Relaxed structures: P-43m Cu3NbSe4(100) on I-4 Cu2ZnSnS4(001)

2 cells of Cu3NbSe4(100) on 2 of Cu2ZnSnS4(001), with [011] along [110]; the film is strained by −4.0% and −4.0% in the plane and +2.1% along its normal. The learned potential PET-MAD placed the film on the substrate, for up to three pairs of terminations. DFT then relaxed up to 6 Å on each side of the interface, with the rest of the substrate held and the rest of the film rigid, and the same atoms of each slab alone.

The interface (44 Cu, 8 Nb, 40 S, 32 Se, 10 Sn and 10 Zn atoms), relaxed in r2SCAN+rVV10:
144
Lattice="5.3958 5.3958 0 -5.3958 5.3958 0 0 0 64" pbc="T T F"
Cu 2.668 2.717 7.527
Zn 0.033 10.752 7.7
S -1.291 3.991 8.087
S 1.276 6.786 8.083
S 1.306 1.464 8.483
S -1.312 9.31 8.478
Cu -0.228 2.874 9.7
Sn -2.445 5.202 9.675
Sn 2.458 5.595 9.665
Cu 0.237 7.917 9.697
S -1.304 1.371 11.071
S 1.247 4.002 11.068
S -1.238 6.794 11.075
S 1.303 9.428 11.067
Zn 2.698 2.699 12.348
Zn -2.701 2.701 12.377
Cu 0.001 5.392 12.392
Cu 5.391 5.397 12.36
S -1.393 4.125 13.668
S 4.003 4.125 13.668
S -4.003 6.666 13.668
S 1.393 6.666 13.668
Sn 0 2.698 15.06
Cu -2.698 5.396 15.06
Cu 2.698 5.396 15.06
Sn 0 8.094 15.06
S -3.968 4.091 16.452
S 1.427 4.091 16.452
S -1.427 6.701 16.452
S 3.968 6.701 16.452
Zn 0 0 17.752
Cu -2.698 2.698 17.752
Cu 2.698 2.698 17.752
Zn 0 5.396 17.752
S 1.305 1.427 19.052
S -1.305 3.968 19.052
S 1.305 6.823 19.052
S -1.305 9.364 19.052
Cu 0 2.698 20.444
Sn -2.698 5.396 20.444
Sn 2.698 5.396 20.444
Cu 0 8.094 20.444
S -1.27 1.393 21.837
S 1.27 4.003 21.837
S -1.27 6.789 21.837
S 1.27 9.399 21.837
Cu 0 0 23.137
Zn -2.698 2.698 23.137
Zn 2.698 2.698 23.137
Cu 0 5.396 23.137
S -1.393 4.125 24.436
S 4.003 4.125 24.436
S -4.003 6.666 24.436
S 1.393 6.666 24.436
Sn 0 2.698 25.829
Cu -2.698 5.396 25.829
Cu 2.698 5.396 25.829
Sn 0 8.094 25.829
S -3.968 4.091 27.221
S 1.427 4.091 27.221
S -1.427 6.701 27.221
S 3.968 6.701 27.221
Zn 0 0 28.523
Cu -2.698 2.698 28.519
Cu 2.698 2.698 28.514
Zn 0 5.396 28.534
S 1.297 1.441 29.813
S -1.317 3.967 29.827
S 1.315 6.825 29.827
S -1.299 9.351 29.813
Cu -0.053 2.661 31.209
Sn -2.713 5.409 31.214
Sn 2.711 5.383 31.214
Cu 0.051 8.131 31.209
S -1.218 1.297 32.631
S 1.312 3.915 32.574
S -1.316 6.877 32.574
S 1.215 9.496 32.63
Cu -0.002 5.395 33.516
Zn 2.696 8.094 33.57
Cu 2.696 2.699 33.898
Se 1.306 1.306 35.284
Se -1.308 4.085 35.281
Se 4.086 4.092 35.284
Se 1.304 6.71 35.281
Cu -0.003 2.682 36.743
Nb 2.696 2.699 36.746
Cu -2.711 5.395 36.74
Cu 2.707 5.399 36.739
Cu -0.001 8.112 36.743
Nb -2.7 2.699 36.767
Se -4.094 4.096 38.212
Se 1.295 4.098 38.2
Se -1.3 6.696 38.2
Se 4.09 6.697 38.212
Cu -2.7 2.7 39.598
Cu 2.696 2.7 39.597
Se -1.318 4.095 40.998
Se 4.078 4.095 40.998
Se -4.083 6.701 40.998
Se 1.313 6.701 40.998
Nb -2.698 2.697 42.461
Cu 0 2.701 42.452
Nb 2.698 2.697 42.461
Cu -2.704 5.396 42.472
Cu 2.692 5.395 42.472
Cu 0 8.097 42.452
Se -1.306 1.311 43.923
Se 1.301 4.08 43.923
Se -1.306 6.707 43.923
Se 1.301 9.476 43.923
Cu 2.696 2.698 45.331
Cu 2.696 8.093 45.331
Se -1.318 4.095 46.74
Se 4.078 4.095 46.74
Se -4.083 6.701 46.74
Se 1.313 6.701 46.74
Nb -2.698 2.697 48.203
Cu 0 2.701 48.194
Nb 2.698 2.697 48.203
Cu -2.704 5.396 48.214
Cu 2.692 5.395 48.214
Cu 0 8.097 48.194
Se -1.306 1.311 49.665
Se 1.301 4.08 49.666
Se -1.306 6.707 49.665
Se 1.301 9.476 49.666
Cu 2.696 2.698 51.073
Cu 2.696 8.093 51.073
Se -1.302 4.095 52.431
Se 1.304 6.694 52.435
Se 4.083 4.083 52.494
Se -4.08 6.704 52.498
Nb -2.692 2.695 53.862
Cu 0.013 2.748 53.916
Cu -2.647 5.401 53.925
Cu 2.653 5.386 53.925
Cu -0.005 8.05 53.916
Nb -2.693 8.09 53.99
Se -1.273 1.275 55.361
Se -4.114 4.115 55.357
Se 1.317 4.077 55.405
Se -1.305 6.703 55.402
Cu 2.694 8.084 56.483

The strained slab of P-43m Cu3NbSe4(100) alone (24 Cu, 8 Nb and 32 Se atoms), relaxed in r2SCAN+rVV10:
64
Lattice="5.3958 5.3958 0 -5.3958 5.3958 0 0 0 35.84" pbc="T T F"
Cu 2.697 2.704 6.781
Se -1.303 4.092 7.84
Se 1.31 6.706 7.838
Se 1.284 1.284 7.896
Se 4.116 4.119 7.895
Nb -2.695 2.701 9.244
Cu 0.001 2.762 9.329
Cu -2.632 5.397 9.33
Cu 2.636 5.4 9.33
Cu 0.004 8.035 9.327
Nb 2.701 2.701 9.403
Se -1.307 1.312 10.744
Se -4.084 4.089 10.744
Se 1.299 4.101 10.831
Se -1.292 6.696 10.83
Cu -2.696 2.701 12.152
Cu 2.701 2.7 12.201
Se -1.314 4.096 13.578
Se 4.082 4.096 13.578
Se -4.079 6.702 13.578
Se 1.317 6.702 13.578
Nb -2.694 2.698 15.04
Cu 0.003 2.702 15.031
Nb -2.694 8.094 15.04
Cu 0.003 8.098 15.031
Cu -2.7 5.396 15.052
Cu 2.696 5.396 15.052
Se -1.302 1.312 16.503
Se 1.305 4.081 16.503
Se -1.302 6.708 16.503
Se 1.305 9.477 16.503
Cu -2.696 2.699 17.911
Cu -2.696 8.094 17.911
Se -1.314 4.096 19.32
Se 4.082 4.096 19.32
Se -4.079 6.702 19.32
Se 1.317 6.702 19.32
Nb -2.694 2.698 20.782
Cu 0.003 2.702 20.774
Cu -2.7 5.396 20.794
Cu 2.696 5.396 20.794
Nb -2.694 8.094 20.782
Cu 0.003 8.098 20.774
Se -1.302 1.312 22.245
Se 1.305 4.081 22.245
Se -1.302 6.708 22.245
Se 1.305 9.477 22.245
Cu -2.696 2.699 23.653
Cu -2.696 8.094 23.653
Se -1.298 4.096 25.011
Se 1.308 6.695 25.015
Se -4.076 6.705 25.078
Se -1.309 9.479 25.074
Nb -2.688 2.696 26.441
Cu 0.016 2.749 26.495
Cu -2.643 5.402 26.505
Cu 2.657 5.387 26.504
Cu -0.001 8.05 26.495
Nb -2.689 8.091 26.569
Se -1.269 1.276 27.94
Se -4.11 4.115 27.936
Se 1.32 4.078 27.985
Se -1.301 6.704 27.982
Cu 2.697 8.085 29.062

The interface (44 Cu, 8 Nb, 40 S, 32 Se, 10 Sn and 10 Zn atoms), relaxed in r2SCAN+rVV10:
144
Lattice="5.3958 5.3958 0 -5.3958 5.3958 0 0 0 64" pbc="T T F"
Sn -2.011 4.812 7.306
Cu -0.123 2.827 8.225
S 1.45 4.235 8.424
S 3.944 6.588 8.425
S -4.053 4.078 8.526
S -1.204 6.821 8.507
Zn 2.673 2.724 9.596
Cu 0.039 0.102 9.697
Zn 2.616 7.963 9.681
Cu -0.026 5.345 9.758
S 4.023 4.155 11.042
S -1.45 4.073 11.112
S 1.371 6.588 11.131
S -3.949 6.685 11.096
Sn 0.007 2.693 12.438
Sn -0.009 8.102 12.422
Cu -2.689 5.389 12.48
Cu 2.738 5.356 12.474
S -3.968 4.091 13.872
S 1.427 4.091 13.872
S -1.427 6.701 13.872
S 3.968 6.701 13.872
Zn 0 0 15.172
Cu -2.698 2.698 15.172
Cu 2.698 2.698 15.172
Zn 0 5.396 15.172
S 1.305 1.427 16.472
S -1.305 3.968 16.472
S 1.305 6.823 16.472
S -1.305 9.364 16.472
Cu 0 2.698 17.864
Sn -2.698 5.396 17.864
Sn 2.698 5.396 17.864
Cu 0 8.094 17.864
S -1.27 1.393 19.256
S 1.27 4.003 19.256
S -1.27 6.789 19.256
S 1.27 9.399 19.256
Cu 0 0 20.556
Zn -2.698 2.698 20.556
Zn 2.698 2.698 20.556
Cu 0 5.396 20.556
S -1.393 4.125 21.856
S 4.003 4.125 21.856
S -4.003 6.666 21.856
S 1.393 6.666 21.856
Sn 0 2.698 23.249
Cu -2.698 5.396 23.249
Cu 2.698 5.396 23.249
Sn 0 8.094 23.249
S -3.968 4.091 24.641
S 1.427 4.091 24.641
S -1.427 6.701 24.641
S 3.968 6.701 24.641
Zn 0 0 25.941
Cu -2.698 2.698 25.941
Cu 2.698 2.698 25.941
Zn 0 5.396 25.941
S 1.305 1.427 27.241
S -1.305 3.968 27.241
S 1.305 6.823 27.241
S -1.305 9.364 27.241
Cu 0.005 2.702 28.625
Sn -2.664 5.428 28.64
Sn 2.689 5.382 28.647
Cu -0.075 8.018 28.622
S 1.151 9.474 29.9
S -1.345 1.483 30.001
S 1.308 3.937 30.037
S -1.208 6.716 30.109
Cu 5.325 5.412 31.314
Zn 2.452 8.233 31.283
Zn -2.604 8.133 31.431
Cu 0.255 5.422 31.456
S -1.321 4.03 32.579
S -3.903 6.601 32.685
S -1.153 9.313 32.734
S 1.246 6.95 32.762
Cu 2.629 5.334 33.041
Sn -0.875 1.677 33.215
Cu -2.571 5.288 34.046
Se 1.704 4.272 35.363
Se -1.146 6.794 35.365
Se -3.894 4.009 35.6
Se -0.868 1.627 35.87
Cu 0.256 5.497 36.831
Cu -2.475 8.186 36.813
Nb -2.45 5.478 36.955
Nb 2.96 5.495 37.025
Cu -2.52 2.801 37.142
Cu -5.123 5.358 37.151
Se -1.015 4.143 38.434
Se -3.801 6.897 38.434
Se 1.485 6.817 38.468
Se -1.136 9.389 38.461
Cu -2.443 5.484 39.836
Cu 2.927 5.456 39.854
Se -1.074 1.47 41.246
Se -3.839 4.075 41.246
Se 1.557 4.075 41.246
Se -1.074 6.865 41.246
Cu -2.46 2.77 42.72
Cu -5.152 5.471 42.7
Nb -2.454 5.467 42.708
Cu 0.243 5.471 42.7
Nb 2.942 5.467 42.708
Cu -2.46 8.165 42.72
Se -1.062 4.081 44.171
Se -3.851 6.85 44.171
Se 1.545 6.85 44.171
Se -1.062 9.477 44.171
Cu -2.456 5.468 45.579
Cu 2.94 5.468 45.579
Se -1.074 1.47 46.988
Se -3.839 4.075 46.988
Se 1.557 4.075 46.988
Se -1.074 6.865 46.988
Cu -5.152 5.471 48.442
Cu 0.243 5.471 48.442
Cu -2.46 2.77 48.462
Nb -2.454 5.467 48.451
Nb 2.942 5.467 48.451
Cu -2.46 8.165 48.462
Se -1.062 4.081 49.913
Se -3.851 6.85 49.913
Se 1.545 6.85 49.913
Se -1.062 9.477 49.913
Cu -2.456 5.468 51.321
Cu 2.94 5.468 51.321
Se -1.069 1.457 52.742
Se -3.848 4.068 52.683
Se 1.559 4.078 52.746
Se -1.058 6.865 52.679
Nb -2.448 5.465 54.109
Cu -2.499 2.76 54.172
Cu -5.157 5.424 54.164
Cu 0.256 5.518 54.164
Nb 2.946 5.464 54.238
Cu -2.403 8.171 54.173
Se -1.03 4.045 55.608
Se -3.87 6.884 55.605
Se -1.061 9.473 55.65
Se 1.561 6.847 55.653
Cu -2.458 5.458 56.731
